Relaxed crystal structures

NdZnPO (R-3m), relaxed in HSE06:
{"group": "R-3m", "cell": {"a": 3.985, "c": 31.12}, "sites": [["Nd", "6c", 0, 0, 0.1189], ["Zn", "6c", 0, 0, 0.3039], ["P", "6c", 0, 0, 0.3858], ["O", "6c", 0, 0, 0.1948]]}

Zn2GaPN4 (I-42m), relaxed in HSE06:
{"group": "I-42m", "cell": {"a": 4.329, "c": 9.037}, "sites": [["P", "2a", 0, 0, 0], ["Ga", "2b", 0, 0, 0.5], ["Zn", "4d", 0, 0.5, 0.25], ["N", "8i", 0.2203, 0.2203, 0.1069]]}

Zn2Si15P2S (P-4m2), relaxed in HSE06:
{"group": "P-4m2", "cell": {"a": 3.829, "c": 27.204}, "sites": [["S", "1a", 0, 0, 0], ["Zn", "2g", 0, 0.5, 0.0505], ["P", "2f", 0.5, 0.5, 0.1015], ["Si", "2g", 0, 0.5, 0.8506], ["Si", "2e", 0, 0, 0.1992], ["Si", "2g", 0, 0.5, 0.2493], ["Si", "2f", 0.5, 0.5, 0.2994], ["Si", "2g", 0, 0.5, 0.6504], ["Si", "2e", 0, 0, 0.3997], ["Si", "2g", 0, 0.5, 0.4499], ["Si", "1c", 0.5, 0.5, 0.5]]}

Zn2Si7P2S (P-4m2), relaxed in HSE06:
{"group": "P-4m2", "cell": {"a": 3.815, "c": 16.347}, "sites": [["S", "1a", 0, 0, 0], ["Zn", "2g", 0, 0.5, 0.0845], ["P", "2f", 0.5, 0.5, 0.1699], ["Si", "2g", 0, 0.5, 0.7504], ["Si", "2e", 0, 0, 0.3328], ["Si", "2g", 0, 0.5, 0.4164], ["Si", "1c", 0.5, 0.5, 0.5]]}

ZnAl4P4S (R3m), relaxed in HSE06:
{"group": "R3m", "cell": {"a": 3.868, "c": 47.331}, "sites": [["Zn", "3a", 0, 0, 0], ["Al", "3a", 0, 0, 0.1993], ["Al", "3a", 0, 0, 0.3989], ["Al", "3a", 0, 0, 0.5993], ["Al", "3a", 0, 0, 0.7991], ["P", "3a", 0, 0, 0.0492], ["P", "3a", 0, 0, 0.2497], ["P", "3a", 0, 0, 0.4494], ["S", "3a", 0, 0, 0.6475], ["P", "3a", 0, 0, 0.8495]]}

ZnAl4P4S (R3m), relaxed in HSE06:
{"group": "R3m", "cell": {"a": 3.87, "c": 94.601}, "sites": [["Zn", "3a", 0, 0, 0.0002], ["Al", "3a", 0, 0, 0.0998], ["Al", "3a", 0, 0, 0.2], ["Al", "3a", 0, 0, 0.3001], ["Al", "3a", 0, 0, 0.3997], ["Al", "3a", 0, 0, 0.4999], ["Al", "3a", 0, 0, 0.6001], ["Zn", "3a", 0, 0, 0.7003], ["Al", "3a", 0, 0, 0.7998], ["Al", "3a", 0, 0, 0.9001], ["S", "3a", 0, 0, 0.0241], ["P", "3a", 0, 0, 0.125], ["P", "3a", 0, 0, 0.2252], ["S", "3a", 0, 0, 0.3242], ["P", "3a", 0, 0, 0.4249], ["P", "3a", 0, 0, 0.5252], ["P", "3a", 0, 0, 0.6254], ["P", "3a", 0, 0, 0.7249], ["P", "3a", 0, 0, 0.8251], ["P", "3a", 0, 0, 0.9253]]}

ZnAl2Si4P2S (R3m), relaxed in r2SCAN:
{"group": "R3m", "cell": {"a": 3.856, "c": 47.367}, "sites": [["Zn", "3a", 0, 0, 0], ["Si", "3a", 0, 0, 0.2006], ["Al", "3a", 0, 0, 0.3987], ["Al", "3a", 0, 0, 0.5993], ["Si", "3a", 0, 0, 0.801], ["P", "3a", 0, 0, 0.0484], ["P", "3a", 0, 0, 0.2491], ["Si", "3a", 0, 0, 0.4511], ["S", "3a", 0, 0, 0.6468], ["Si", "3a", 0, 0, 0.8509]]}

CuZnGePN4 (I-4), relaxed in HSE06:
{"group": "I-4", "cell": {"a": 4.541, "c": 8.096}, "sites": [["P", "2a", 0, 0, 0], ["Cu", "2b", 0, 0, 0.5], ["Ge", "2c", 0, 0.5, 0.25], ["Zn", "2d", 0, 0.5, 0.75], ["N", "8g", 0.19, 0.2258, 0.1181]]}

ZnSi8P (P-3m1), relaxed in r2SCAN:
{"group": "P-3m1", "cell": {"a": 3.887, "c": 30.471}, "sites": [["Zn", "2d", "1/3", "2/3", 0.9597], ["P", "2d", "1/3", "2/3", 0.0534], ["Si", "2d", "1/3", "2/3", 0.1277], ["Si", "2c", 0, 0, 0.1531], ["Si", "2c", 0, 0, 0.2305], ["Si", "2d", "1/3", "2/3", 0.7442], ["Si", "2d", "1/3", "2/3", 0.6668], ["Si", "2d", "1/3", "2/3", 0.3586], ["Si", "2d", "1/3", "2/3", 0.436], ["Si", "2c", 0, 0, 0.4613]]}

ZnAl4P4S (P3m1), relaxed in r2SCAN:
{"group": "P3m1", "cell": {"a": 3.859, "c": 31.645}, "sites": [["Zn", "1b", "1/3", "2/3", 0], ["S", "1b", "1/3", "2/3", 0.0712], ["Zn", "1c", "2/3", "1/3", 0.0994], ["P", "1c", "2/3", "1/3", 0.1727], ["Al", "1b", "1/3", "2/3", 0.1973], ["P", "1b", "1/3", "2/3", 0.273], ["Al", "1c", "2/3", "1/3", 0.2977], ["P", "1c", "2/3", "1/3", 0.3735], ["Al", "1b", "1/3", "2/3", 0.3982], ["P", "1b", "1/3", "2/3", 0.4739], ["Al", "1c", "2/3", "1/3", 0.4986], ["P", "1c", "2/3", "1/3", 0.5743], ["Al", "1b", "1/3", "2/3", 0.599], ["P", "1b", "1/3", "2/3", 0.6747], ["Al", "1c", "2/3", "1/3", 0.6994], ["P", "1c", "2/3", "1/3", 0.7751], ["Al", "1b", "1/3", "2/3", 0.7999], ["P", "1b", "1/3", "2/3", 0.8756], ["Al", "1c", "2/3", "1/3", 0.9], ["S", "1c", "2/3", "1/3", 0.9725]]}

ZnSi6P2 (I41/amd), relaxed in r2SCAN:
{"group": "I4_1/amd", "origin": 1, "cell": {"a": 3.805, "c": 48.866}, "sites": [["Zn", "4a", 0, 0, 0], ["Si", "8e", 0, 0, 0.1109], ["P", "8e", 0, 0, 0.2219], ["Si", "8e", 0, 0, 0.3329], ["Si", "8e", 0, 0, 0.445]]}

ZnAl4P4S (P3m1), relaxed in HSE06:
{"group": "P3m1", "cell": {"a": 3.865, "c": 31.63}, "sites": [["Zn", "1b", "1/3", "2/3", 0], ["S", "1b", "1/3", "2/3", 0.0716], ["Zn", "1c", "2/3", "1/3", 0.1001], ["P", "1c", "2/3", "1/3", 0.174], ["Al", "1b", "1/3", "2/3", 0.1985], ["P", "1b", "1/3", "2/3", 0.2742], ["Al", "1c", "2/3", "1/3", 0.2987], ["P", "1c", "2/3", "1/3", 0.3744], ["Al", "1b", "1/3", "2/3", 0.3989], ["P", "1b", "1/3", "2/3", 0.4746], ["Al", "1c", "2/3", "1/3", 0.4991], ["P", "1c", "2/3", "1/3", 0.5748], ["Al", "1b", "1/3", "2/3", 0.5993], ["P", "1b", "1/3", "2/3", 0.675], ["Al", "1c", "2/3", "1/3", 0.6995], ["P", "1c", "2/3", "1/3", 0.7752], ["Al", "1b", "1/3", "2/3", 0.7997], ["P", "1b", "1/3", "2/3", 0.8754], ["Al", "1c", "2/3", "1/3", 0.8997], ["S", "1c", "2/3", "1/3", 0.9721]]}
